Relaxed point defects in La2Ti2SiO9 (P21/c)

Each is one defect in a periodic cell, named by the atoms that it adds and removes. Nearby atoms may have rearranged, and its site needn't be the most stable one. Unless it was free, the lattice is the bulk crystal's, which may come from another functional.

Ti in place of one O atom (La16O71Si8Ti17, charge +2), loosely relaxed in r2SCAN:
112
Lattice="0.9478 0 -9.8831 0 -11.5822 0 -12.8006 0 -0.0777" pbc="T T T"
O -8.601 -8.257 -9.88
La -4.485 -7.381 -9.902
O -8.611 -10.972 -9.842
O -0.86 -9.823 -9.842
La -6.503 -4.26 -9.849
O -7.362 -1.839 -9.731
Si -2.272 -10.592 -9.56
La 0.029 -7.421 -9.567
O -8.741 -4.794 -9.435
O -0.031 -2.451 -9.253
O -6.311 -9.12 -9.187
O -0.091 -5.141 -9.069
Ti -3.706 -1.93 -9.12
Ti -10.016 -9.696 -8.972
O -6.435 -6.447 -8.874
O -4.79 -0.662 -8.507
O -11.124 -10.954 -8.387
Ti -1.16 -3.864 -8.437
Ti -7.518 -7.778 -8.334
O -4.861 -3.337 -8.273
O -11.155 -8.299 -8.084
O -2.424 -10.577 -7.932
Si -8.883 -4.861 -7.807
La -11.149 -1.625 -7.768
La -4.708 -10.101 -7.605
O -3.781 -7.56 -7.552
O -2.532 -5.116 -7.573
O -10.295 -4.09 -7.499
O -2.586 -2.388 -7.524
O -8.894 -9.217 -7.401
O -8.882 -6.484 -7.385
La -6.748 -1.635 -7.366
O -1.111 -7.517 -7.251
La -0.237 -9.982 -7.163
O -7.579 -4.077 -7.195
O -8.99 -1.059 -6.992
Si -2.502 -6.692 -6.921
O -6.642 -8.376 -6.758
O -0.291 -3.329 -6.824
Ti -3.91 -3.705 -6.68
O -0.282 -0.657 -6.559
O -6.659 -11.02 -6.467
Ti -10.232 -7.793 -6.484
Ti -1.361 -1.909 -5.977
Ti -7.745 -9.745 -5.85
O -11.317 -6.507 -5.843
O -5.053 -2.444 -5.768
O -4.698 -5.18 -5.709
O -11.369 -9.161 -5.617
Si -9.129 -1.046 -5.363
La -5.078 -7.526 -5.32
La -11.426 -4.239 -5.33
O -4.038 -9.834 -5.236
O -2.791 -3.395 -5.06
O -10.537 -1.808 -5.058
O -2.742 -0.648 -5.024
O -9.104 -11.013 -4.904
O -1.34 -9.82 -4.921
O -9.076 -8.287 -4.929
La -6.934 -4.27 -4.844
O -7.834 -1.855 -4.773
La -0.365 -7.475 -4.667
Si -2.74 -10.6 -4.604
O -9.222 -4.811 -4.559
Ti -3.029 -5.374 -4.539
O -0.41 -2.452 -4.39
O -6.792 -9.18 -4.259
O -0.925 -5.223 -4.322
Ti -4.173 -1.926 -4.129
Ti -10.457 -9.679 -4.009
O -6.878 -6.504 -4.043
O -5.236 -0.663 -3.492
O -11.576 -10.931 -3.417
Ti -7.921 -7.8 -3.375
O -3.718 -7.124 -3.421
Ti -1.574 -3.631 -3.44
O -5.197 -3.393 -3.309
O -11.56 -8.278 -3.156
O -2.898 -10.503 -2.978
Si -9.376 -4.862 -2.934
La -11.605 -1.605 -2.811
La -5.191 -10.069 -2.628
O -10.804 -4.125 -2.629
O -2.952 -2.38 -2.596
O -9.278 -9.186 -2.451
O -9.316 -6.468 -2.455
O -2.831 -5.054 -2.439
La -7.221 -1.601 -2.418
O -1.344 -7.465 -2.313
O -8.085 -4.034 -2.339
La -0.678 -9.98 -2.178
Si -2.773 -6.711 -2.148
O -9.453 -1.022 -2.045
O -6.939 -8.301 -1.782
O -0.635 -3.249 -1.819
Ti -4.409 -3.832 -1.608
O -0.74 -0.626 -1.576
O -7.107 -10.983 -1.519
Ti -10.697 -7.739 -1.538
O -5.417 -5.186 -1.037
Ti -1.818 -1.902 -0.968
Ti -8.148 -9.666 -0.9
O -11.775 -6.48 -0.893
O -5.549 -2.483 -0.848
O -11.84 -9.126 -0.683
O -3.215 -7.007 -0.637
Si -9.595 -0.999 -0.415
O -4.511 -9.78 -0.276
La -11.851 -4.206 -0.347
O -3.256 -3.336 -0.103
O -11.002 -1.768 -0.111
O -3.251 -0.622 -0.136

Ti in place of one O atom (La16O71Si8Ti17, charge +4), loosely relaxed in r2SCAN:
112
Lattice="0.9478 0 -9.8831 0 -11.5822 0 -12.8006 0 -0.0777" pbc="T T T"
O -8.6 -8.231 -9.855
La -6.539 -4.269 -9.903
O -8.605 -10.96 -9.811
O -0.849 -9.814 -9.845
O -7.354 -1.84 -9.723
La 0.028 -7.405 -9.604
Si -2.257 -10.567 -9.531
O -8.727 -4.835 -9.414
O -0.049 -2.448 -9.254
O -6.297 -9.113 -9.162
Ti -3.695 -1.883 -9.189
Ti -9.995 -9.663 -8.954
O -0.045 -5.127 -8.99
O -6.393 -6.443 -8.896
O -4.773 -0.671 -8.528
O -11.11 -10.931 -8.381
Ti -1.132 -3.86 -8.433
Ti -7.463 -7.766 -8.321
O -4.87 -3.369 -8.328
O -11.139 -8.27 -8.077
O -2.399 -10.599 -7.911
Si -8.849 -4.865 -7.779
La -11.123 -1.592 -7.79
La -4.695 -10.069 -7.585
O -3.804 -7.572 -7.552
O -10.261 -4.074 -7.503
O -2.631 -2.401 -7.525
O -8.863 -9.192 -7.383
O -2.509 -5.111 -7.375
La -6.772 -1.601 -7.379
O -8.845 -6.476 -7.346
La -0.208 -9.96 -7.165
O -1.099 -7.525 -7.244
O -7.55 -4.064 -7.187
Si -2.512 -6.768 -6.964
O -8.994 -1.029 -6.992
Ti -3.964 -3.669 -6.813
O -0.303 -3.285 -6.813
O -6.589 -8.34 -6.705
O -0.272 -0.645 -6.577
O -6.646 -11.001 -6.462
Ti -10.202 -7.776 -6.481
Ti -1.378 -1.861 -6.019
Ti -7.725 -9.723 -5.833
O -11.297 -6.488 -5.831
O -5.039 -2.468 -5.818
O -4.566 -5.179 -5.654
O -11.361 -9.142 -5.607
La -11.374 -4.216 -5.365
Si -9.127 -1.027 -5.363
O -4.011 -9.815 -5.211
La -5.102 -7.575 -5.158
O -2.742 -3.382 -5.078
O -10.534 -1.798 -5.061
O -2.743 -0.661 -5.077
O -9.095 -11.003 -4.888
O -1.319 -9.829 -4.921
O -9.075 -8.287 -4.912
Ti -2.852 -5.259 -4.807
La -6.954 -4.265 -4.828
O -7.833 -1.85 -4.789
La -0.299 -7.516 -4.66
Si -2.719 -10.612 -4.603
O -9.227 -4.806 -4.568
O -0.963 -5.125 -4.373
O -0.445 -2.37 -4.336
O -6.795 -9.173 -4.223
Ti -4.19 -1.916 -4.166
Ti -10.442 -9.683 -4.003
O -6.897 -6.493 -4.036
O -5.227 -0.651 -3.565
O -11.569 -10.939 -3.417
Ti -1.46 -3.511 -3.36
Ti -7.945 -7.794 -3.349
O -5.235 -3.317 -3.322
O -11.579 -8.291 -3.139
O -2.855 -10.62 -2.979
O -3.124 -5.334 -2.895
Si -9.387 -4.856 -2.942
O -4.252 -7.717 -2.811
La -11.518 -1.59 -2.79
La -5.146 -10.049 -2.59
O -10.81 -4.108 -2.634
O -2.908 -2.45 -2.617
O -1.55 -7.574 -2.514
O -9.332 -6.455 -2.453
O -9.304 -9.182 -2.434
O -8.097 -4.016 -2.362
La -7.216 -1.565 -2.445
La -0.677 -10.007 -2.185
Si -2.993 -6.909 -2.188
O -9.425 -0.977 -2.031
O -0.621 -3.321 -1.808
O -7.011 -8.283 -1.747
Ti -4.447 -3.836 -1.654
O -0.725 -0.686 -1.559
O -7.1 -10.973 -1.49
Ti -10.698 -7.747 -1.522
O -5.456 -5.16 -1.084
Ti -8.148 -9.66 -0.882
O -11.821 -6.467 -0.949
O -5.527 -2.459 -0.88
Ti -1.856 -1.862 -0.921
O -11.843 -9.106 -0.67
O -3.114 -6.776 -0.584
Si -9.574 -0.978 -0.399
La -11.787 -4.224 -0.309
O -4.497 -9.766 -0.231
La -5.409 -7.383 -0.123
O -3.251 -3.386 -0.131
O -10.984 -1.765 -0.125
O -3.245 -0.618 -0.137

Ti in place of one O atom (La16O71Si8Ti17, charge +6), loosely relaxed in r2SCAN:
112
Lattice="0.9478 0 -9.8831 0 -11.5822 0 -12.8006 0 -0.0777" pbc="T T T"
La -6.492 -4.263 -9.86
O -8.599 -11.088 -9.845
O -0.812 -9.89 -9.804
O -8.587 -8.309 -9.804
La -0.031 -7.59 -9.775
O -7.359 -1.914 -9.747
Si -2.235 -10.654 -9.506
O -8.82 -4.854 -9.427
O -0.069 -2.541 -9.249
Ti -3.786 -1.916 -9.161
Ti -9.794 -9.869 -9.102
O -6.274 -9.155 -9.133
O -0.049 -5.217 -9.131
O -6.341 -6.451 -8.905
Ti -1.372 -3.678 -8.49
O -4.784 -0.623 -8.508
O -11.098 -10.778 -8.254
Ti -7.345 -7.767 -8.302
O -4.847 -3.293 -8.248
O -2.348 -10.632 -7.87
La -11.118 -1.533 -7.875
Si -8.932 -4.95 -7.812
O -3.577 -7.637 -7.651
O -11.229 -7.136 -7.652
O -2.653 -5.073 -7.588
O -2.44 -2.422 -7.556
La -4.638 -10.031 -7.53
Ti 0.531 -5.565 -7.503
O -10.52 -4.503 -7.452
O -8.988 -9.181 -7.389
La -6.74 -1.594 -7.361
O -8.686 -6.501 -7.273
O -0.887 -7.014 -7.246
O -7.828 -3.941 -7.188
La -0.261 -10.094 -6.996
Si -2.495 -6.615 -7.009
O -9.026 -0.961 -7.026
O -0.207 -3.989 -6.823
O -6.563 -8.334 -6.664
Ti -4.014 -3.854 -6.622
O -0.266 -0.823 -6.624
Ti -9.923 -7.885 -6.504
O -6.603 -10.994 -6.387
O -5.034 -5.164 -6.011
O -5.091 -2.464 -5.777
Ti -1.545 -1.828 -5.838
Ti -7.591 -9.705 -5.713
O -11.35 -8.853 -5.628
O -2.623 -6.716 -5.389
Si -9.136 -0.92 -5.392
O -4.015 -9.748 -5.157
La -4.904 -7.374 -5.055
La -11.306 -3.888 -5.062
O -2.769 -3.33 -5.09
O -10.572 -1.659 -5.077
O -2.733 -0.569 -5.089
O -9.105 -10.894 -4.923
O -1.317 -9.783 -4.865
O -9.025 -8.167 -4.874
La -7.007 -4.251 -4.914
O -7.89 -1.799 -4.813
Si -2.74 -10.546 -4.567
La -0.525 -7.373 -4.507
O -9.317 -4.97 -4.537
O -0.507 -2.434 -4.394
O -6.763 -9.145 -4.151
O -0.4 -5.084 -4.082
Ti -4.234 -1.987 -4.139
Ti -10.459 -9.578 -3.984
O -6.864 -6.439 -3.942
O -11.588 -10.877 -3.51
Ti -1.633 -3.867 -3.51
O -5.209 -0.64 -3.541
Ti -7.874 -7.73 -3.291
O -5.335 -3.339 -3.328
O -11.599 -8.267 -3.083
O -2.836 -10.596 -2.948
Si -9.338 -4.892 -2.897
La -11.656 -1.5 -2.79
O -4.257 -7.593 -2.695
La -5.105 -10.044 -2.551
O -2.977 -5.156 -2.639
O -10.729 -4.054 -2.617
O -3.011 -2.434 -2.608
La -7.189 -1.58 -2.476
O -9.309 -9.177 -2.426
O -1.573 -7.558 -2.413
O -8.057 -4.042 -2.374
O -9.313 -6.466 -2.346
La -0.691 -10.037 -2.208
Si -2.987 -6.749 -2.138
O -9.471 -1.058 -2.085
O -0.733 -3.297 -1.92
O -6.98 -8.283 -1.699
Ti -4.45 -3.881 -1.734
O -7.095 -10.982 -1.498
Ti -10.655 -7.747 -1.497
O -0.75 -0.668 -1.534
O -5.453 -5.179 -1.079
Ti -1.898 -1.945 -1.056
O -11.851 -6.538 -0.959
Ti -8.068 -9.635 -0.905
O -5.554 -2.482 -0.865
O -11.816 -9.155 -0.561
O -3.049 -6.765 -0.504
La -11.839 -4.241 -0.533
Si -9.571 -1.116 -0.468
O -4.447 -9.797 -0.195
O -3.284 -3.415 -0.162
O -11.018 -1.813 -0.155
La -5.306 -7.372 -0.097
O -3.236 -0.674 -0.121

Ti in place of one O atom (La16O71Si8Ti17, charge +3, atomic moments summing to 0.9 μB), relaxed in r2SCAN:
112
Lattice="0.9478 0 -9.8831 0 -11.5822 0 -12.8006 0 -0.0777" pbc="T T T"
O -8.602 -8.259 -9.878
La -4.494 -7.38 -9.909
La -6.516 -4.269 -9.869
O -8.607 -10.975 -9.837
O -0.858 -9.819 -9.842
O -7.364 -1.85 -9.728
Si -2.273 -10.576 -9.555
La 0.035 -7.419 -9.565
O -8.738 -4.8 -9.425
O -0.039 -2.453 -9.257
O -6.309 -9.117 -9.189
Ti -3.695 -1.913 -9.153
O -0.091 -5.137 -9.066
Ti -10.015 -9.698 -8.97
O -6.436 -6.443 -8.869
O -4.791 -0.68 -8.514
O -11.13 -10.954 -8.387
Ti -1.158 -3.869 -8.434
Ti -7.521 -7.776 -8.338
O -4.865 -3.359 -8.275
O -11.155 -8.301 -8.081
O -2.428 -10.58 -7.93
Si -8.879 -4.864 -7.795
La -11.149 -1.623 -7.775
La -4.716 -10.116 -7.602
O -3.79 -7.565 -7.545
O -2.536 -5.115 -7.533
O -10.292 -4.089 -7.494
O -2.61 -2.399 -7.5
O -8.897 -9.217 -7.399
O -8.88 -6.486 -7.378
La -6.765 -1.636 -7.365
La -0.24 -9.98 -7.155
O -1.112 -7.518 -7.247
O -7.576 -4.08 -7.183
O -9 -1.058 -6.989
Si -2.506 -6.708 -6.928
O -6.645 -8.384 -6.764
O -0.297 -3.32 -6.818
Ti -3.94 -3.692 -6.729
O -0.291 -0.665 -6.559
O -6.666 -11.028 -6.465
Ti -10.227 -7.793 -6.485
Ti -1.376 -1.909 -5.978
Ti -7.755 -9.753 -5.851
O -11.318 -6.505 -5.837
O -5.059 -2.458 -5.78
O -4.64 -5.174 -5.705
O -11.37 -9.152 -5.61
Si -9.135 -1.048 -5.359
La -5.103 -7.558 -5.317
La -11.414 -4.234 -5.334
O -4.042 -9.832 -5.23
O -10.543 -1.813 -5.056
O -2.799 -3.404 -5.03
O -2.743 -0.649 -5.029
O -9.105 -11.017 -4.899
O -1.34 -9.814 -4.919
O -9.076 -8.289 -4.927
La -6.94 -4.273 -4.832
O -7.842 -1.864 -4.774
La -0.357 -7.485 -4.661
Si -2.74 -10.597 -4.602
Ti -3.008 -5.394 -4.588
O -9.224 -4.816 -4.56
O -0.434 -2.44 -4.366
O -6.794 -9.18 -4.265
O -0.966 -5.194 -4.314
O -6.872 -6.508 -4.052
Ti -4.169 -1.935 -4.138
Ti -10.451 -9.68 -4.005
O -3.661 -7.077 -3.491
O -5.232 -0.67 -3.501
O -11.576 -10.931 -3.414
Ti -7.92 -7.802 -3.372
Ti -1.534 -3.599 -3.385
O -5.202 -3.378 -3.303
O -11.557 -8.278 -3.155
O -2.898 -10.509 -2.976
Si -9.382 -4.867 -2.935
La -11.584 -1.599 -2.806
La -5.196 -10.074 -2.633
O -10.809 -4.128 -2.629
O -2.929 -2.381 -2.595
O -9.314 -6.47 -2.455
O -2.832 -5.035 -2.478
O -9.275 -9.186 -2.449
La -7.224 -1.603 -2.417
O -1.328 -7.448 -2.315
O -8.089 -4.035 -2.348
La -0.678 -9.977 -2.183
Si -2.757 -6.694 -2.171
O -9.447 -1.017 -2.042
O -6.938 -8.303 -1.784
O -0.617 -3.248 -1.828
Ti -4.41 -3.842 -1.615
O -0.735 -0.63 -1.557
O -7.105 -10.988 -1.515
Ti -10.692 -7.74 -1.534
O -5.422 -5.183 -1.049
Ti -8.148 -9.67 -0.899
O -11.769 -6.479 -0.888
Ti -1.834 -1.872 -0.948
O -5.543 -2.478 -0.844
O -11.841 -9.122 -0.681
O -3.22 -6.994 -0.672
Si -9.591 -1 -0.411
O -4.515 -9.781 -0.275
La -11.831 -4.212 -0.335
O -3.26 -3.339 -0.097
O -11 -1.773 -0.114
O -3.253 -0.62 -0.13

Ti in place of one O atom (La16O71Si8Ti17, charge +5, atomic moments summing to 0.7 μB), loosely relaxed in r2SCAN:
112
Lattice="0.9478 0 -9.8831 0 -11.5822 0 -12.8006 0 -0.0777" pbc="T T T"
O -8.616 -11.078 -9.851
La -6.482 -4.254 -9.853
O -0.82 -9.861 -9.821
O -8.588 -8.303 -9.815
La -0.043 -7.548 -9.805
O -7.361 -1.898 -9.737
Si -2.236 -10.633 -9.518
O -8.809 -4.854 -9.431
O -0.044 -2.522 -9.265
Ti -9.814 -9.86 -9.108
O -6.278 -9.16 -9.141
O -0.106 -5.206 -9.092
Ti -3.745 -1.94 -9.126
O -6.349 -6.455 -8.903
O -4.751 -0.638 -8.47
Ti -1.266 -3.745 -8.448
O -11.099 -10.78 -8.26
Ti -7.351 -7.776 -8.307
O -4.844 -3.308 -8.236
O -2.351 -10.596 -7.883
O -11.189 -7.244 -7.799
Si -8.905 -4.958 -7.816
La -11.155 -1.549 -7.831
O -3.577 -7.641 -7.66
O -2.62 -5.091 -7.561
La -4.642 -10.044 -7.54
O -10.49 -4.539 -7.456
O -2.454 -2.442 -7.541
O -8.978 -9.191 -7.392
Ti 0.654 -5.674 -7.443
La -6.725 -1.595 -7.353
O -8.677 -6.512 -7.273
O -0.875 -7.093 -7.25
O -7.796 -3.955 -7.193
La -0.262 -10.058 -7.024
Si -2.47 -6.643 -7.016
O -9.023 -0.982 -7.03
O -0.161 -3.848 -6.869
O -6.562 -8.343 -6.671
Ti -3.994 -3.859 -6.617
O -0.286 -0.776 -6.617
Ti -9.927 -7.894 -6.513
O -6.604 -10.998 -6.388
O -5.025 -5.168 -6.003
Ti -1.543 -1.837 -5.873
O -5.103 -2.481 -5.765
Ti -7.597 -9.713 -5.719
O -11.347 -8.851 -5.647
O -2.618 -6.739 -5.396
Si -9.146 -0.938 -5.396
O -4.013 -9.751 -5.173
La -4.902 -7.374 -5.073
O -2.789 -3.331 -5.073
O -10.579 -1.678 -5.089
O -2.74 -0.575 -5.105
La -11.386 -3.946 -5.045
O -9.114 -10.903 -4.935
O -1.313 -9.789 -4.88
O -9.024 -8.17 -4.883
La -7 -4.242 -4.893
O -7.891 -1.796 -4.804
Si -2.735 -10.554 -4.587
La -0.502 -7.337 -4.533
O -9.31 -4.933 -4.525
O -0.526 -2.429 -4.392
O -6.77 -9.149 -4.157
Ti -4.241 -1.996 -4.129
Ti -10.459 -9.582 -3.991
O -6.864 -6.441 -3.952
O -0.455 -5.079 -4.005
O -11.584 -10.876 -3.513
Ti -1.663 -3.836 -3.488
O -5.217 -0.637 -3.537
Ti -7.878 -7.725 -3.301
O -5.336 -3.328 -3.299
O -11.595 -8.263 -3.098
O -2.839 -10.593 -2.966
Si -9.346 -4.876 -2.887
La -11.668 -1.515 -2.805
O -4.27 -7.586 -2.717
La -5.105 -10.04 -2.568
O -2.998 -5.14 -2.626
O -10.742 -4.061 -2.584
O -3.018 -2.419 -2.595
La -7.188 -1.585 -2.46
O -9.31 -9.179 -2.438
O -1.585 -7.542 -2.431
O -9.312 -6.465 -2.361
O -8.061 -4.038 -2.353
La -0.696 -10.027 -2.223
Si -3.002 -6.74 -2.156
O -9.485 -1.068 -2.072
O -0.73 -3.273 -1.908
O -6.989 -8.277 -1.706
Ti -4.436 -3.857 -1.679
O -7.099 -10.977 -1.503
Ti -10.661 -7.739 -1.508
O -0.748 -0.649 -1.544
O -11.85 -6.521 -0.985
O -5.447 -5.168 -1.043
Ti -1.895 -1.933 -1.034
Ti -8.076 -9.631 -0.913
O -5.562 -2.475 -0.833
O -11.821 -9.145 -0.579
O -3.075 -6.769 -0.522
La -11.876 -4.234 -0.501
Si -9.587 -1.115 -0.454
O -4.455 -9.789 -0.212
La -5.316 -7.366 -0.105
O -3.275 -3.365 -0.148
O -11.023 -1.818 -0.125
O -3.228 -0.652 -0.114

Ti in place of one La atom (La15O72Si8Ti17, charge +1), loosely relaxed in r2SCAN:
112
Lattice="0.9478 0 -9.8831 0 -11.5822 0 -12.8006 0 -0.0777" pbc="T T T"
O -0.843 -9.856 -9.873
O -8.61 -8.196 -9.863
La -6.509 -4.22 -9.888
O -10.046 -1.756 -9.863
O -8.618 -10.947 -9.83
O -7.344 -1.812 -9.713
Si -2.251 -10.628 -9.559
La -0.01 -7.414 -9.624
O -8.778 -4.702 -9.315
O -6.31 -9.076 -9.167
O -0.02 -2.517 -9.225
Ti -3.685 -1.999 -9.072
Ti -9.996 -9.703 -8.99
O -6.428 -6.386 -8.938
O -0.065 -5.177 -8.917
O -4.703 -0.672 -8.444
O -11.089 -10.933 -8.33
Ti -7.443 -7.72 -8.316
Ti -1.125 -3.874 -8.345
O -4.846 -3.361 -8.227
O -11.136 -8.283 -8.105
O -2.395 -10.566 -7.931
O -3.791 -7.582 -7.652
Si -8.901 -4.822 -7.702
La -4.668 -10.021 -7.577
La -11.149 -1.634 -7.638
O -2.528 -5.168 -7.496
O -2.502 -2.48 -7.501
O -8.882 -9.124 -7.377
O -1.092 -7.558 -7.376
O -8.866 -6.438 -7.311
O -10.365 -4.145 -7.299
La -6.683 -1.572 -7.331
La -0.238 -9.988 -7.14
Si -2.493 -6.782 -7.054
O -7.662 -3.97 -7.088
O -8.94 -0.994 -6.987
O -6.564 -8.248 -6.702
O -0.112 -3.441 -6.668
Ti -10.199 -7.822 -6.558
Ti -3.941 -3.862 -6.592
O -0.319 -0.69 -6.573
O -6.634 -10.928 -6.452
O -11.419 -6.357 -6.085
O -4.999 -5.141 -5.938
Ti -1.429 -1.914 -5.917
Ti -7.669 -9.622 -5.815
Ti -11.498 -4.62 -5.691
O -5.07 -2.477 -5.734
O -11.396 -9.016 -5.615
O -2.619 -6.811 -5.421
Si -9.113 -0.921 -5.362
O -4.018 -9.769 -5.206
La -4.939 -7.344 -5.101
O -10.563 -1.6 -5.093
O -2.778 -0.62 -5.097
O -2.775 -3.39 -5.045
O -9.075 -10.884 -4.918
O -1.314 -9.824 -4.92
O -9.097 -8.196 -4.932
La -6.95 -4.175 -4.815
O -7.854 -1.753 -4.728
Si -2.729 -10.59 -4.62
La -0.453 -7.341 -4.641
O -9.961 -4.6 -4.561
O -0.172 -4.906 -4.344
O -0.652 -2.299 -4.259
O -6.795 -9.076 -4.215
O -6.982 -6.392 -4.058
Ti -4.165 -1.961 -4.114
Ti -10.477 -9.624 -3.995
Ti -1.537 -3.811 -3.515
O -5.2 -0.642 -3.489
O -11.537 -10.927 -3.434
Ti -7.97 -7.711 -3.375
O -5.294 -3.319 -3.27
O -11.638 -8.266 -3.137
O -2.865 -10.572 -2.992
Si -9.598 -4.765 -2.941
La -11.588 -1.714 -2.928
O -4.258 -7.572 -2.747
La -5.139 -9.993 -2.636
O -9.45 -6.388 -2.555
O -2.932 -5.161 -2.648
O -8.162 -4.034 -2.597
O -2.979 -2.458 -2.58
O -9.334 -9.127 -2.453
O -1.544 -7.528 -2.465
La -7.191 -1.527 -2.379
La -0.676 -10.049 -2.211
Si -2.959 -6.76 -2.166
O -10.768 -3.949 -2.213
O -9.482 -1.036 -2.006
O -0.731 -3.397 -1.874
O -7.061 -8.198 -1.75
Ti -4.371 -3.855 -1.655
O -0.714 -0.737 -1.588
O -7.129 -10.9 -1.536
Ti -10.737 -7.716 -1.533
O -5.472 -5.152 -1.079
Ti -1.839 -1.969 -0.983
Ti -8.163 -9.587 -0.903
O -11.824 -6.455 -0.914
O -5.528 -2.491 -0.812
O -11.84 -9.136 -0.684
O -3.108 -6.796 -0.537
Si -9.615 -0.997 -0.378
O -4.485 -9.803 -0.272
La -5.38 -7.344 -0.16
La -11.909 -4.16 -0.233
O -3.241 -3.414 -0.088
O -3.21 -0.667 -0.117

Si in place of one O atom (La16O71Si9Ti16, charge +2), loosely relaxed in r2SCAN:
112
Lattice="0.9478 0 -9.8831 0 -11.5822 0 -12.8006 0 -0.0777" pbc="T T T"
O -0.84 -9.837 -9.873
O -8.592 -8.278 -9.888
O -8.609 -11.012 -9.845
La -6.446 -4.231 -9.803
La 0.014 -7.498 -9.657
O -7.336 -1.848 -9.683
Si -2.241 -10.613 -9.537
O -8.78 -4.74 -9.398
O 0.012 -2.6 -9.254
O -6.279 -9.149 -9.201
Ti -10 -9.783 -9.051
Ti -3.695 -1.959 -9.069
O -6.396 -6.451 -8.97
O 0.206 -5.243 -8.497
O -11.113 -11.039 -8.414
O -4.72 -0.662 -8.424
Ti -7.396 -7.798 -8.348
Ti -1.2 -3.777 -8.294
O -11.195 -8.502 -8.193
O -4.806 -3.34 -8.194
O -2.372 -10.549 -7.91
Si -8.842 -4.919 -7.791
O -3.743 -7.591 -7.698
La -11.177 -1.626 -7.742
La -4.664 -10.022 -7.573
O -8.861 -9.174 -7.454
O -2.491 -5.154 -7.519
O -2.473 -2.469 -7.508
O -1.036 -7.509 -7.365
O -8.725 -6.51 -7.378
O -10.399 -4.403 -7.377
La -6.707 -1.584 -7.315
Si -11.634 -5.714 -7.243
O -7.685 -3.989 -7.155
La -0.21 -9.987 -7.113
Si -2.477 -6.772 -7.081
O -9.007 -1.069 -6.989
O -6.532 -8.305 -6.722
Ti -10.174 -7.843 -6.739
O -0.223 -3.279 -6.727
Ti -3.948 -3.859 -6.563
O -6.659 -10.963 -6.469
O -0.268 -0.657 -6.512
O -4.994 -5.161 -5.966
Ti -1.379 -1.898 -5.874
Ti -7.686 -9.648 -5.837
O -5.063 -2.485 -5.726
O -11.448 -8.814 -5.638
O -2.638 -6.803 -5.452
Si -9.133 -0.936 -5.361
O -4.031 -9.779 -5.205
La -4.922 -7.381 -5.102
O -2.76 -0.622 -5.069
O -9.133 -10.89 -4.981
O -9.078 -8.197 -4.963
La -11.432 -3.935 -4.955
O -2.766 -3.358 -5.02
O -10.559 -1.66 -5.015
O -1.333 -9.807 -4.907
La -6.955 -4.225 -4.824
La -0.501 -7.316 -4.653
O -7.862 -1.763 -4.745
Si -2.741 -10.588 -4.615
O -9.282 -4.826 -4.488
O -0.52 -2.39 -4.254
O -6.794 -9.127 -4.239
Ti -10.487 -9.508 -4.054
Ti -4.168 -1.949 -4.115
O -6.888 -6.44 -3.999
O -0.499 -5.078 -3.961
O -11.578 -10.833 -3.502
O -5.21 -0.642 -3.512
Ti -7.935 -7.76 -3.407
Ti -1.664 -3.824 -3.423
O -5.282 -3.321 -3.254
O -11.602 -8.175 -3.159
O -2.879 -10.572 -2.986
Si -9.336 -4.853 -2.851
O -4.256 -7.564 -2.7
La -11.629 -1.456 -2.744
La -5.15 -10.014 -2.628
O -2.989 -5.135 -2.575
O -9.333 -9.156 -2.493
O -10.73 -4.052 -2.511
O -3.003 -2.41 -2.531
O -1.56 -7.52 -2.443
O -9.323 -6.45 -2.39
La -7.165 -1.581 -2.395
La -0.725 -9.958 -2.256
O -8.04 -4.031 -2.299
Si -2.967 -6.748 -2.122
O -9.447 -1.058 -2.021
O -7.029 -8.29 -1.774
O -0.716 -3.304 -1.838
Ti -4.393 -3.847 -1.635
O -7.114 -10.966 -1.544
Ti -10.686 -7.743 -1.529
O -0.765 -0.642 -1.529
O -5.435 -5.156 -1.026
Ti -1.856 -1.945 -0.972
Ti -8.14 -9.638 -0.935
O -11.812 -6.491 -0.89
O -11.807 -9.192 -0.759
O -5.52 -2.475 -0.784
O -3.06 -6.761 -0.487
La -11.856 -4.203 -0.414
Si -9.571 -1.043 -0.391
O -4.479 -9.816 -0.264
La -5.368 -7.385 -0.175
O -3.219 -3.405 -0.061
O -10.987 -1.813 -0.088
O -3.201 -0.663 -0.063
